Relaxed structures from a DFT study of the fcc Ir(111) / Si-terminated fluorite NiSi2(111) junction

They can include metastable forms and reference structures, such as a clean host or a free molecule. Learned potentials proposed many of the starting structures, and made any amorphous part.

The stack (Ir65Ni28Si56), relaxed in r2SCAN under constraints:
149
Lattice="9.9396 0 0 -4.9698 8.608 0 0 0 36" pbc="T T F"
Ir 5.734 0.221 6.5
Ir 3.058 0.883 6.5
Ir 0.382 1.545 6.5
Ir 7.646 2.207 6.5
Ir 4.97 2.869 6.5
Ir 2.294 3.531 6.5
Ir -0.382 4.194 6.5
Ir 6.881 4.856 6.5
Ir 4.205 5.518 6.5
Ir 1.529 6.18 6.5
Ir -1.147 6.842 6.5
Ir -3.823 7.504 6.5
Ir 3.441 8.167 6.5
Ir 1.529 0.441 8.704
Ir 8.793 1.104 8.704
Ir 6.117 1.766 8.704
Ir 3.441 2.428 8.704
Ir 0.765 3.09 8.704
Ir -1.911 3.752 8.704
Ir 5.352 4.414 8.704
Ir 2.676 5.077 8.704
Ir 0 5.739 8.704
Ir -2.676 6.401 8.704
Ir 4.588 7.063 8.704
Ir 1.911 7.725 8.704
Ir -0.765 8.387 8.704
Ir 9.933 0.001 10.884
Ir 7.274 0.662 10.886
Ir 4.595 1.323 10.856
Ir 1.894 1.993 10.868
Ir -0.773 2.656 10.905
Ir 6.518 3.321 10.891
Ir 3.824 3.987 10.871
Ir 1.131 4.644 10.902
Ir -1.529 5.294 10.916
Ir 5.742 5.962 10.894
Ir 3.057 6.624 10.886
Ir 0.383 7.267 10.888
Ir -2.297 7.928 10.883
Ir 5.742 0.21 13.031
Ir 3.066 0.882 13.016
Ir 4.982 2.886 13.03
Ir 0.352 1.553 13.086
Ir 7.649 2.222 13.138
Ir 2.267 3.534 13.056
Ir 4.214 5.528 13.061
Ir 1.522 6.165 13.13
Ir -1.135 6.827 13.135
Ir -3.808 7.499 13.087
Ir 3.443 8.169 13.075
Ir -0.397 4.192 13.171
Ir 6.897 4.866 13.158
Ir 1.53 0.463 15.194
Ir 6.054 1.727 15.226
Ir 3.443 2.435 15.17
Ir -0.748 8.453 15.225
Ir 0.807 3.049 15.332
Ir 5.299 4.419 15.28
Ir 2.732 5.059 15.283
Ir 4.59 7.075 15.251
Ir 1.936 7.726 15.268
Ir 8.781 1.047 15.416
Ir -1.971 3.716 15.531
Ir 0.048 5.766 15.504
Ir -2.683 6.483 15.452
Si 7.14 1.575 17.221
Si -0.204 3.987 17.217
Si 6.409 5.075 17.21
Si 2.583 6.393 17.196
Si -0.93 7.368 17.218
Si 0.545 0.205 17.251
Si 3.376 2.664 17.412
Ni 4.867 0.991 17.967
Ni 4.13 4.734 17.988
Ni 3.402 8.428 18.023
Ni 1.233 2.295 18.105
Ni -2.988 7.132 18.139
Ni 7.707 3.517 18.23
Ni 0.537 5.934 18.196
Si 2.703 0.606 18.767
Si 5.535 3.068 18.793
Si 1.993 4.322 18.831
Si 4.807 6.764 18.758
Si 1.275 8.009 18.797
Si -0.834 1.852 18.882
Si -1.565 5.541 18.974
Si 4.839 1.015 20.278
Si 4.123 4.727 20.299
Si 3.404 8.406 20.319
Si 1.277 2.266 20.371
Si 0.564 5.952 20.432
Si -2.99 7.17 20.39
Si 7.677 3.49 20.458
Ni 2.712 0.625 21.157
Ni -0.845 1.827 21.221
Ni 5.516 3.071 21.166
Ni 2.009 4.31 21.195
Ni 4.812 6.77 21.168
Ni 1.289 8.012 21.185
Ni -1.565 5.547 21.272
Si 0.581 0.199 21.977
Si 6.953 1.44 21.984
Si 3.412 2.663 21.986
Si -0.126 3.891 21.987
Si 6.226 5.128 21.979
Si 2.704 6.364 21.985
Si -0.842 7.607 21.987
Si 2.704 0.615 23.52
Si -0.846 1.845 23.52
Si 5.544 3.075 23.52
Si 1.994 4.304 23.52
Si -1.556 5.534 23.52
Si 4.834 6.764 23.52
Si 1.284 7.994 23.52
Ni 0.574 0.205 24.323
Ni 6.964 1.435 24.323
Ni 3.414 2.665 24.323
Ni -0.136 3.895 24.323
Ni 6.254 5.124 24.323
Ni 2.704 6.354 24.323
Ni -0.846 7.584 24.323
Si 4.834 1.025 25.127
Si 1.284 2.255 25.127
Si 7.674 3.485 25.127
Si 4.124 4.714 25.127
Si 0.574 5.944 25.127
Si -2.976 7.174 25.127
Si 3.414 8.404 25.127
Si 0.574 0.205 26.661
Si 6.964 1.435 26.661
Si 3.414 2.665 26.661
Si -0.136 3.895 26.661
Si 6.254 5.124 26.661
Si 2.704 6.354 26.661
Si -0.846 7.584 26.661
Ni 4.834 1.025 27.464
Ni 1.284 2.255 27.464
Ni 7.674 3.485 27.464
Ni 4.124 4.714 27.464
Ni 0.574 5.944 27.464
Ni -2.976 7.174 27.464
Ni 3.414 8.404 27.464
Si 2.704 0.615 28.267
Si -0.846 1.845 28.267
Si 5.544 3.075 28.267
Si 1.994 4.304 28.267
Si -1.556 5.534 28.267
Si 4.834 6.764 28.267
Si 1.284 7.994 28.267

The stack (Ir65Ni28Si56), relaxed in r2SCAN under constraints:
149
Lattice="9.9396 0 0 -4.9698 8.608 0 0 0 36" pbc="T T F"
Ir 5.734 0.221 6.5
Ir 3.058 0.883 6.5
Ir 0.382 1.545 6.5
Ir 7.646 2.207 6.5
Ir 4.97 2.869 6.5
Ir 2.294 3.531 6.5
Ir -0.382 4.194 6.5
Ir 6.881 4.856 6.5
Ir 4.205 5.518 6.5
Ir 1.529 6.18 6.5
Ir -1.147 6.842 6.5
Ir -3.823 7.504 6.5
Ir 3.441 8.167 6.5
Ir 1.529 0.441 8.704
Ir 8.793 1.104 8.704
Ir 6.117 1.766 8.704
Ir 3.441 2.428 8.704
Ir 0.765 3.09 8.704
Ir -1.911 3.752 8.704
Ir 5.352 4.414 8.704
Ir 2.676 5.077 8.704
Ir 0 5.739 8.704
Ir -2.676 6.401 8.704
Ir 4.588 7.063 8.704
Ir 1.911 7.725 8.704
Ir -0.765 8.387 8.704
Ir 9.919 0.012 10.88
Ir 7.267 0.67 10.915
Ir 4.607 1.338 10.88
Ir 1.902 1.999 10.877
Ir -0.774 2.649 10.915
Ir 6.503 3.305 10.914
Ir 3.827 3.974 10.887
Ir 1.144 4.632 10.887
Ir -1.529 5.275 10.88
Ir 5.729 5.945 10.878
Ir 3.056 6.626 10.886
Ir 0.397 7.286 10.877
Ir -2.293 7.945 10.851
Ir 3.064 0.897 13.01
Ir -1.136 6.831 13.011
Ir -3.837 7.503 13.01
Ir 5.746 0.241 13.117
Ir 0.362 1.546 13.115
Ir 4.993 2.883 13.139
Ir 2.288 3.531 13.065
Ir -0.382 4.17 13.14
Ir 6.894 4.838 13.118
Ir 4.21 5.514 13.065
Ir 1.532 6.187 13.064
Ir 3.42 8.18 13.136
Ir 7.646 2.209 13.189
Ir 1.575 0.414 15.181
Ir 3.422 2.443 15.237
Ir 2.677 5.079 15.202
Ir 0.023 5.751 15.24
Ir -2.672 6.461 15.183
Ir 4.586 7.042 15.236
Ir -0.813 8.362 15.181
Ir 0.836 3.072 15.425
Ir 5.332 4.486 15.431
Ir 1.864 7.673 15.427
Ir 8.846 1.05 15.478
Ir 6.042 1.748 15.484
Ir -1.889 3.829 15.488
Si 7.648 2.199 17.221
Si 4.202 3.366 17.236
Si 0.438 4.6 17.233
Si 3.39 7.231 17.236
Si 1.076 1.099 17.267
Si -3.029 5.648 17.254
Si 0.047 8.44 17.262
Ni -2.294 7.933 17.895
Ni 1.958 3.025 18.054
Ni 4.806 5.465 18.059
Ni 1.265 6.71 18.053
Ni 9.033 0.6 18.202
Ni 5.571 1.795 18.205
Ni -1.604 4.196 18.208
Si 2.675 5.067 18.747
Si 3.377 1.354 18.768
Si -0.89 6.315 18.77
Si 5.539 7.529 18.77
Si 6.952 0.141 18.928
Si -0.165 2.623 18.929
Si 6.213 3.827 18.934
Si -2.292 7.934 20.233
Si 1.976 3.02 20.337
Si 4.802 5.481 20.341
Si 1.257 6.697 20.337
Si 9.072 0.565 20.442
Si 5.523 1.779 20.444
Si -1.591 4.246 20.445
Ni 6.94 0.125 21.247
Ni 3.371 1.362 21.165
Ni -0.142 2.618 21.247
Ni 2.678 5.066 21.167
Ni -0.875 6.318 21.168
Ni 5.54 7.518 21.167
Ni 6.209 3.847 21.25
Si 1.268 0.956 21.995
Si 7.65 2.196 21.998
Si 4.078 3.422 21.985
Si 0.557 4.676 21.985
Si -2.995 5.898 21.995
Si 3.404 7.099 21.985
Si -0.173 8.343 21.994
Si 6.945 0.145 23.527
Si 3.395 1.374 23.527
Si -0.155 2.604 23.527
Si 6.235 3.834 23.527
Si 2.685 5.063 23.527
Si -0.865 6.293 23.527
Si 5.525 7.523 23.527
Ni 1.265 0.964 24.331
Ni 7.655 2.194 24.331
Ni 4.105 3.424 24.331
Ni 0.555 4.654 24.331
Ni -2.995 5.883 24.331
Ni 3.395 7.113 24.331
Ni -0.155 8.343 24.331
Si 9.075 0.555 25.134
Si 5.525 1.784 25.134
Si 1.975 3.014 25.134
Si -1.575 4.244 25.134
Si 4.815 5.473 25.134
Si 1.265 6.703 25.134
Si -2.285 7.933 25.134
Si 1.265 0.964 26.668
Si 7.655 2.194 26.668
Si 4.105 3.424 26.668
Si 0.555 4.654 26.668
Si -2.995 5.883 26.668
Si 3.395 7.113 26.668
Si -0.155 8.343 26.668
Ni 9.075 0.555 27.472
Ni 5.525 1.784 27.472
Ni 1.975 3.014 27.472
Ni -1.575 4.244 27.472
Ni 4.815 5.473 27.472
Ni 1.265 6.703 27.472
Ni -2.285 7.933 27.472
Si 6.945 0.145 28.275
Si 3.395 1.374 28.275
Si -0.155 2.604 28.275
Si 6.235 3.834 28.275
Si 2.685 5.063 28.275
Si -0.865 6.293 28.275
Si 5.525 7.523 28.275

The stack (Ir65Ni28Si56), relaxed in r2SCAN under constraints:
149
Lattice="9.9396 0 0 -4.9698 8.608 0 0 0 36" pbc="T T F"
Ir 5.734 0.221 6.5
Ir 3.058 0.883 6.5
Ir 0.382 1.545 6.5
Ir 7.646 2.207 6.5
Ir 4.97 2.869 6.5
Ir 2.294 3.531 6.5
Ir -0.382 4.194 6.5
Ir 6.881 4.856 6.5
Ir 4.205 5.518 6.5
Ir 1.529 6.18 6.5
Ir -1.147 6.842 6.5
Ir -3.823 7.504 6.5
Ir 3.441 8.167 6.5
Ir 1.529 0.441 8.704
Ir 8.793 1.104 8.704
Ir 6.117 1.766 8.704
Ir 3.441 2.428 8.704
Ir 0.765 3.09 8.704
Ir -1.911 3.752 8.704
Ir 5.352 4.414 8.704
Ir 2.676 5.077 8.704
Ir 0 5.739 8.704
Ir -2.676 6.401 8.704
Ir 4.588 7.063 8.704
Ir 1.911 7.725 8.704
Ir -0.765 8.387 8.704
Ir 7.26 0.644 10.887
Ir 4.581 1.325 10.886
Ir 1.92 1.985 10.887
Ir -0.756 2.644 10.858
Ir 6.483 3.314 10.868
Ir 3.814 3.98 10.903
Ir 1.166 4.645 10.89
Ir -1.528 5.31 10.867
Ir 5.718 5.97 10.899
Ir 3.058 6.62 10.916
Ir 0.392 7.29 10.895
Ir -2.295 7.951 10.888
Ir 4.969 8.592 10.892
Ir 0.39 1.528 13.042
Ir 7.658 2.201 13.021
Ir -0.372 4.211 13.027
Ir 6.856 4.858 13.047
Ir 5.749 0.218 13.102
Ir 3.059 0.884 13.078
Ir 4.94 2.877 13.079
Ir 2.294 3.547 13.133
Ir -1.136 6.854 13.056
Ir -3.832 7.492 13.133
Ir 3.452 8.151 13.144
Ir 4.189 5.518 13.167
Ir 1.543 6.193 13.155
Ir 8.807 1.164 15.247
Ir 6.118 1.804 15.206
Ir 0.702 3.051 15.222
Ir -1.913 3.756 15.168
Ir 1.557 0.438 15.292
Ir 5.388 4.373 15.313
Ir -0.057 5.737 15.271
Ir -2.616 6.376 15.266
Ir -0.761 8.407 15.27
Ir 3.42 2.38 15.393
Ir 2.613 5.034 15.514
Ir 4.641 7.071 15.514
Ir 1.898 7.798 15.471
Si 8.602 0.012 17.214
Si 5.109 1.369 17.222
Si 1.741 2.785 17.231
Si 4.362 5.236 17.215
Si 1.05 6.324 17.21
Si -2.829 7.627 17.203
Si -1.989 3.89 17.416
Ni 2.986 1.037 18.002
Ni -0.515 2.218 17.983
Ni -1.252 5.973 17.984
Ni 5.798 3.504 18.068
Ni 2.333 4.746 18.217
Ni 5.092 7.17 18.207
Ni 1.58 8.361 18.158
Si 0.864 0.632 18.808
Si 7.264 1.834 18.775
Si 0.16 4.305 18.786
Si 6.55 5.542 18.819
Si -0.572 7.99 18.768
Si 3.729 3.071 18.852
Si 2.996 6.767 18.98
Si 2.998 1.026 20.308
Si -0.539 2.248 20.289
Si 5.839 3.488 20.346
Si -1.256 5.958 20.295
Si 2.302 4.72 20.448
Si 5.125 7.181 20.44
Si 1.575 8.398 20.404
Ni 0.884 0.635 21.187
Ni 7.273 1.856 21.161
Ni 3.72 3.054 21.207
Ni 0.142 4.303 21.162
Ni 6.57 5.532 21.185
Ni -0.567 8.001 21.171
Ni 2.998 6.773 21.277
Si 8.691 0.228 21.986
Si 5.141 1.43 21.978
Si 1.579 2.671 21.982
Si -1.965 3.893 21.985
Si 4.437 5.114 21.985
Si 0.849 6.356 21.98
Si -2.675 7.589 21.983
Si 0.879 0.616 23.519
Si 7.269 1.846 23.519
Si 3.719 3.076 23.519
Si 0.169 4.305 23.519
Si 6.559 5.535 23.519
Si 3.009 6.765 23.519
Si -0.541 7.995 23.519
Ni 8.688 0.206 24.322
Ni 5.139 1.436 24.322
Ni 1.589 2.666 24.322
Ni -1.961 3.895 24.322
Ni 4.429 5.125 24.322
Ni 0.879 6.355 24.322
Ni -2.671 7.585 24.322
Si 3.009 1.026 25.126
Si -0.541 2.256 25.126
Si 5.849 3.486 25.126
Si 2.299 4.715 25.126
Si -1.251 5.945 25.126
Si 5.139 7.175 25.126
Si 1.589 8.404 25.126
Si 8.688 0.206 26.66
Si 5.139 1.436 26.66
Si 1.589 2.666 26.66
Si -1.961 3.895 26.66
Si 4.429 5.125 26.66
Si 0.879 6.355 26.66
Si -2.671 7.585 26.66
Ni 3.009 1.026 27.463
Ni -0.541 2.256 27.463
Ni 5.849 3.486 27.463
Ni 2.299 4.715 27.463
Ni -1.251 5.945 27.463
Ni 5.139 7.175 27.463
Ni 1.589 8.404 27.463
Si 0.879 0.616 28.266
Si 7.269 1.846 28.266
Si 3.719 3.076 28.266
Si 0.169 4.305 28.266
Si 6.559 5.535 28.266
Si 3.009 6.765 28.266
Si -0.541 7.995 28.266

The stack (Ir64Ni28Si56), relaxed in r2SCAN under constraints:
148
Lattice="9.9396 0 0 -4.9698 8.608 0 0 0 36" pbc="T T F"
Ir 5.734 0.221 6.5
Ir 3.058 0.883 6.5
Ir 0.382 1.545 6.5
Ir 7.646 2.207 6.5
Ir 4.97 2.869 6.5
Ir 2.294 3.531 6.5
Ir -0.382 4.194 6.5
Ir 6.881 4.856 6.5
Ir 4.205 5.518 6.5
Ir 1.529 6.18 6.5
Ir -1.147 6.842 6.5
Ir -3.823 7.504 6.5
Ir 3.441 8.167 6.5
Ir 1.529 0.441 8.704
Ir 8.793 1.104 8.704
Ir 6.117 1.766 8.704
Ir 3.441 2.428 8.704
Ir 0.765 3.09 8.704
Ir -1.911 3.752 8.704
Ir 5.352 4.414 8.704
Ir 2.676 5.077 8.704
Ir 0 5.739 8.704
Ir -2.676 6.401 8.704
Ir 4.588 7.063 8.704
Ir 1.911 7.725 8.704
Ir -0.765 8.387 8.704
Ir 5.744 5.96 10.844
Ir -0.007 0.011 10.869
Ir 7.252 0.671 10.904
Ir 4.586 1.322 10.912
Ir 1.909 1.993 10.899
Ir -0.759 2.652 10.897
Ir 6.507 3.293 10.879
Ir 3.822 3.957 10.874
Ir 1.141 4.627 10.895
Ir -1.518 5.3 10.877
Ir 3.035 6.624 10.869
Ir 0.38 7.285 10.91
Ir -2.276 7.964 10.882
Ir 6.893 4.842 13.011
Ir 4.209 5.52 12.994
Ir -3.81 7.522 13.008
Ir 0.383 1.573 13.093
Ir 7.663 2.203 13.149
Ir 4.984 2.854 13.116
Ir 2.285 3.518 13.113
Ir -0.36 4.185 13.109
Ir 1.494 6.16 13.122
Ir -1.14 6.859 13.121
Ir 3.405 8.17 13.063
Ir 5.72 0.22 13.172
Ir 3.052 0.91 13.164
Ir 4.588 7.065 15.149
Ir 1.456 0.426 15.234
Ir -1.89 3.781 15.242
Ir 5.368 4.487 15.186
Ir 2.711 5.081 15.182
Ir -2.741 6.375 15.186
Ir 8.831 1.086 15.285
Ir 3.444 2.489 15.384
Ir 0.003 5.669 15.392
Ir 1.958 7.673 15.367
Ir 6.162 1.816 15.483
Ir -0.839 8.36 15.492
Si 2.481 1.214 17.148
Si -1.339 2.488 17.147
Si 5.841 0.087 17.193
Si 5.11 3.479 17.197
Si 1.583 5.009 17.182
Si -1.728 6.295 17.204
Si 4.398 7.415 17.363
Ni 0.204 0.863 17.917
Ni 5.912 5.728 17.916
Ni 3.022 3.281 18.047
Ni -0.521 4.547 17.976
Ni 2.285 7.037 18.106
Ni 6.566 2.052 18.17
Ni -1.184 8.255 18.183
Si 0.887 2.897 18.685
Si 3.753 5.345 18.728
Si -3.36 7.806 18.738
Si 8.02 0.455 18.816
Si 7.295 4.137 18.759
Si 4.445 1.673 18.918
Si 0.211 6.588 18.861
Si 0.207 0.864 20.241
Si 5.887 5.757 20.228
Si 3.025 3.31 20.315
Si -0.516 4.536 20.273
Si 6.583 2.086 20.401
Si 2.33 7.01 20.359
Si -1.214 8.231 20.413
Ni 0.896 2.903 21.108
Ni 7.307 4.149 21.144
Ni 3.764 5.36 21.117
Ni -3.376 7.815 21.117
Ni 8.035 0.45 21.166
Ni 4.447 1.686 21.22
Ni 0.202 6.569 21.189
Si 5.891 0.029 21.944
Si 2.304 1.263 21.935
Si -1.211 2.503 21.942
Si 5.176 3.739 21.947
Si 1.63 4.936 21.934
Si -1.941 6.184 21.943
Si 4.463 7.403 21.945
Si 8.015 0.442 23.477
Si 4.465 1.672 23.477
Si 0.915 2.902 23.477
Si 7.305 4.131 23.477
Si 3.755 5.361 23.477
Si 0.205 6.591 23.477
Si -3.345 7.82 23.477
Ni 5.885 0.032 24.281
Ni 2.335 1.262 24.281
Ni -1.215 2.492 24.281
Ni 5.175 3.721 24.281
Ni 1.625 4.951 24.281
Ni -1.925 6.181 24.281
Ni 4.465 7.411 24.281
Si 0.205 0.852 25.084
Si 6.595 2.082 25.084
Si 3.045 3.311 25.084
Si -0.505 4.541 25.084
Si 5.885 5.771 25.084
Si 2.335 7.001 25.084
Si -1.215 8.23 25.084
Si 5.885 0.032 26.618
Si 2.335 1.262 26.618
Si -1.215 2.492 26.618
Si 5.175 3.721 26.618
Si 1.625 4.951 26.618
Si -1.925 6.181 26.618
Si 4.465 7.411 26.618
Ni 0.205 0.852 27.422
Ni 6.595 2.082 27.422
Ni 3.045 3.311 27.422
Ni -0.505 4.541 27.422
Ni 5.885 5.771 27.422
Ni 2.335 7.001 27.422
Ni -1.215 8.23 27.422
Si 8.015 0.442 28.225
Si 4.465 1.672 28.225
Si 0.915 2.902 28.225
Si 7.305 4.131 28.225
Si 3.755 5.361 28.225
Si 0.205 6.591 28.225
Si -3.345 7.82 28.225

The stack (Ir65Ni29Si58), relaxed in r2SCAN under constraints:
152
Lattice="9.9396 0 0 -4.9698 8.608 0 0 0 36" pbc="T T F"
Ir 5.734 0.221 6.5
Ir 3.058 0.883 6.5
Ir 0.382 1.545 6.5
Ir 7.646 2.207 6.5
Ir 4.97 2.869 6.5
Ir 2.294 3.531 6.5
Ir -0.382 4.194 6.5
Ir 6.881 4.856 6.5
Ir 4.205 5.518 6.5
Ir 1.529 6.18 6.5
Ir -1.147 6.842 6.5
Ir -3.823 7.504 6.5
Ir 3.441 8.167 6.5
Ir 1.529 0.441 8.704
Ir 8.793 1.104 8.704
Ir 6.117 1.766 8.704
Ir 3.441 2.428 8.704
Ir 0.765 3.09 8.704
Ir -1.911 3.752 8.704
Ir 5.352 4.414 8.704
Ir 2.676 5.077 8.704
Ir 0 5.739 8.704
Ir -2.676 6.401 8.704
Ir 4.588 7.063 8.704
Ir 1.911 7.725 8.704
Ir -0.765 8.387 8.704
Ir 9.923 0.008 10.873
Ir 7.27 0.676 10.896
Ir 4.6 1.334 10.894
Ir 1.905 2.004 10.884
Ir -0.78 2.655 10.902
Ir 6.499 3.296 10.917
Ir 3.829 3.965 10.88
Ir 1.141 4.636 10.884
Ir -1.526 5.282 10.89
Ir 5.731 5.933 10.879
Ir 3.06 6.624 10.874
Ir 0.395 7.288 10.896
Ir -2.288 7.949 10.864
Ir 3.062 0.896 13.044
Ir -3.817 7.495 13.009
Ir 5.754 0.233 13.081
Ir 0.375 1.564 13.055
Ir 4.975 2.863 13.141
Ir 2.303 3.527 13.078
Ir -0.386 4.184 13.115
Ir 6.898 4.837 13.086
Ir 4.208 5.503 13.058
Ir 1.526 6.182 13.066
Ir -1.137 6.841 13.05
Ir 3.43 8.179 13.086
Ir 7.65 2.212 13.168
Ir 1.512 0.415 15.173
Ir 2.688 5.083 15.23
Ir -2.722 6.416 15.236
Ir 4.566 7.038 15.197
Ir 0.056 5.722 15.338
Ir -0.734 8.407 15.298
Ir 8.78 1.083 15.443
Ir 3.426 2.481 15.431
Ir 0.805 3.163 15.393
Ir 5.286 4.425 15.439
Ir 1.983 7.655 15.399
Ir -1.874 3.766 15.548
Ir 6.123 1.808 15.56
Si 0.574 1.483 17.038
Si -1.176 6.809 17.007
Si 5.725 0.018 17.117
Si 2.902 0.753 17.052
Si 6.797 5.134 17.138
Ni -4.039 7.528 17.244
Si 3.494 7.074 17.319
Si 7.769 2.167 17.377
Si 4.376 3.346 17.428
Si 0.631 4.58 17.381
Ni 2.122 2.871 18.215
Ni 1.392 6.679 18.295
Ni -1.445 4.157 18.405
Ni 4.931 5.433 18.405
Ni 9.135 0.47 18.459
Ni 5.75 1.8 18.48
Ni -2.102 7.878 18.749
Si 2.785 4.976 18.946
Si 7.087 0.076 19.248
Si -0.028 2.547 19.2
Si 3.627 1.342 19.281
Si 6.384 3.815 19.263
Si -0.698 6.187 19.28
Si -4.242 7.482 19.398
Si 2.132 2.936 20.573
Si 1.416 6.635 20.62
Si 9.217 0.479 20.73
Si -1.434 4.172 20.711
Si 4.95 5.421 20.688
Si 5.7 1.732 20.758
Si -2.135 7.865 20.91
Ni 2.813 4.982 21.443
Ni 0.01 2.534 21.536
Ni 7.084 0.063 21.579
Ni 3.559 1.348 21.608
Ni 6.387 3.79 21.588
Ni -0.679 6.198 21.605
Ni -4.299 7.448 21.662
Si 1.417 0.917 22.376
Si 7.811 2.128 22.351
Si 4.245 3.394 22.356
Si 0.732 4.566 22.361
Si -2.836 5.814 22.382
Si 3.509 7.013 22.359
Si 0.001 8.273 22.372
Si 7.099 0.076 23.901
Si 3.549 1.306 23.901
Si -0.001 2.536 23.901
Si 6.389 3.766 23.901
Si 2.839 4.995 23.901
Si -0.71 6.225 23.901
Si -4.26 7.455 23.901
Ni 1.419 0.896 24.705
Ni 7.809 2.126 24.705
Ni 4.259 3.356 24.705
Ni 0.709 4.585 24.705
Ni -2.84 5.815 24.705
Ni 3.549 7.045 24.705
Ni -0.001 8.275 24.705
Si 9.229 0.486 25.508
Si 5.679 1.716 25.508
Si 2.129 2.946 25.508
Si -1.42 4.176 25.508
Si 4.969 5.405 25.508
Si 1.419 6.635 25.508
Si -2.13 7.865 25.508
Si 1.419 0.896 27.042
Si 7.809 2.126 27.042
Si 4.259 3.356 27.042
Si 0.709 4.585 27.042
Si -2.84 5.815 27.042
Si 3.549 7.045 27.042
Si -0.001 8.275 27.042
Ni 9.229 0.486 27.845
Ni 5.679 1.716 27.845
Ni 2.129 2.946 27.845
Ni -1.42 4.176 27.845
Ni 4.969 5.405 27.845
Ni 1.419 6.635 27.845
Ni -2.13 7.865 27.845
Si 7.099 0.076 28.649
Si 3.549 1.306 28.649
Si -0.001 2.536 28.649
Si 6.389 3.766 28.649
Si 2.839 4.995 28.649
Si -0.71 6.225 28.649
Si -4.26 7.455 28.649

The stack (Ir65Ni28Si56), relaxed in r2SCAN under constraints:
149
Lattice="9.9396 0 0 -4.9698 8.608 0 0 0 36" pbc="T T F"
Ir 5.734 0.221 6.5
Ir 3.058 0.883 6.5
Ir 0.382 1.545 6.5
Ir 7.646 2.207 6.5
Ir 4.97 2.869 6.5
Ir 2.294 3.531 6.5
Ir -0.382 4.194 6.5
Ir 6.881 4.856 6.5
Ir 4.205 5.518 6.5
Ir 1.529 6.18 6.5
Ir -1.147 6.842 6.5
Ir -3.823 7.504 6.5
Ir 3.441 8.167 6.5
Ir 1.529 0.441 8.704
Ir 8.793 1.104 8.704
Ir 6.117 1.766 8.704
Ir 3.441 2.428 8.704
Ir 0.765 3.09 8.704
Ir -1.911 3.752 8.704
Ir 5.352 4.414 8.704
Ir 2.676 5.077 8.704
Ir 0 5.739 8.704
Ir -2.676 6.401 8.704
Ir 4.588 7.063 8.704
Ir 1.911 7.725 8.704
Ir -0.765 8.387 8.704
Ir -0.002 0.006 10.88
Ir 7.26 0.675 10.873
Ir 4.571 1.342 10.891
Ir 1.91 2.002 10.897
Ir -0.758 2.649 10.879
Ir 6.481 3.298 10.906
Ir 3.828 3.974 10.932
Ir 1.169 4.637 10.88
Ir -1.536 5.282 10.865
Ir 5.725 5.934 10.893
Ir 3.074 6.617 10.905
Ir 0.391 7.287 10.861
Ir -2.301 7.95 10.875
Ir 5.736 0.227 13.041
Ir -0.374 4.21 13.046
Ir -1.127 6.825 13.01
Ir -3.831 7.497 13.038
Ir 3.042 0.896 13.079
Ir 0.385 1.554 13.071
Ir 7.646 2.209 13.08
Ir 6.88 4.832 13.097
Ir 1.53 6.182 13.079
Ir 3.441 8.177 13.061
Ir 4.971 2.869 13.193
Ir 2.292 3.536 13.163
Ir 4.209 5.525 13.188
Ir 1.498 0.45 15.236
Ir 8.791 1.103 15.245
Ir -2.661 6.403 15.193
Ir 1.926 7.726 15.219
Ir -0.765 8.368 15.191
Ir 0.716 3.124 15.342
Ir -1.868 3.729 15.274
Ir 0.011 5.718 15.253
Ir 6.128 1.71 15.421
Ir 2.629 5.11 15.401
Ir 4.593 7.112 15.421
Ir 3.394 2.409 15.512
Ir 5.406 4.425 15.561
Si 4.511 0.872 17.149
Si -1.269 6.97 17.058
Si 0.964 1.639 17.213
Si 7.084 2.913 17.243
Si 6.123 6.355 17.154
Si 3.708 4.069 17.268
Si 3.027 7.711 17.268
Ni 0.041 5.438 17.845
Ni -0.636 3.165 17.943
Ni 6.512 0.802 18.139
Ni 5.159 8.165 18.089
Ni 2.992 2.077 18.237
Ni 2.378 5.699 18.165
Ni 5.805 4.485 18.281
Si -2.572 8.479 18.746
Si 8.667 1.183 18.772
Si 1.472 3.716 18.823
Si -1.937 4.935 18.833
Si 0.831 7.321 18.809
Si 5.119 2.47 19.015
Si 4.383 6.136 18.982
Si -0.596 3.247 20.292
Si -1.272 6.929 20.313
Si 6.529 0.793 20.403
Si 2.257 5.715 20.422
Si 5.122 8.187 20.369
Si 2.962 2.037 20.461
Si 5.813 4.495 20.511
Ni 8.658 1.205 21.199
Ni 1.519 3.669 21.235
Ni -1.982 4.888 21.238
Ni 0.835 7.366 21.227
Ni -2.705 8.573 21.217
Ni 5.109 2.43 21.303
Ni 4.389 6.149 21.286
Si 4.382 0.377 22.03
Si 0.835 1.613 22.009
Si 7.255 2.837 22.028
Si 3.659 4.081 22.02
Si 0.128 5.312 22.032
Si -3.404 6.542 22.029
Si 2.964 7.782 22.023
Si 8.647 1.208 23.563
Si 5.097 2.437 23.563
Si 1.547 3.667 23.563
Si -2.003 4.897 23.563
Si 4.387 6.127 23.563
Si 0.837 7.356 23.563
Si -2.713 8.586 23.563
Ni 4.387 0.388 24.366
Ni 0.837 1.618 24.366
Ni 7.227 2.847 24.366
Ni 3.677 4.077 24.366
Ni 0.127 5.307 24.366
Ni -3.423 6.536 24.366
Ni 2.967 7.766 24.366
Si 6.517 0.798 25.17
Si 2.967 2.028 25.17
Si -0.583 3.257 25.17
Si 5.807 4.487 25.17
Si 2.257 5.717 25.17
Si -1.293 6.946 25.17
Si 5.097 8.176 25.17
Si 4.387 0.388 26.704
Si 0.837 1.618 26.704
Si 7.227 2.847 26.704
Si 3.677 4.077 26.704
Si 0.127 5.307 26.704
Si -3.423 6.536 26.704
Si 2.967 7.766 26.704
Ni 6.517 0.798 27.507
Ni 2.967 2.028 27.507
Ni -0.583 3.257 27.507
Ni 5.807 4.487 27.507
Ni 2.257 5.717 27.507
Ni -1.293 6.946 27.507
Ni 5.097 8.176 27.507
Si 8.647 1.208 28.311
Si 5.097 2.437 28.311
Si 1.547 3.667 28.311
Si -2.003 4.897 28.311
Si 4.387 6.127 28.311
Si 0.837 7.356 28.311
Si -2.713 8.586 28.311
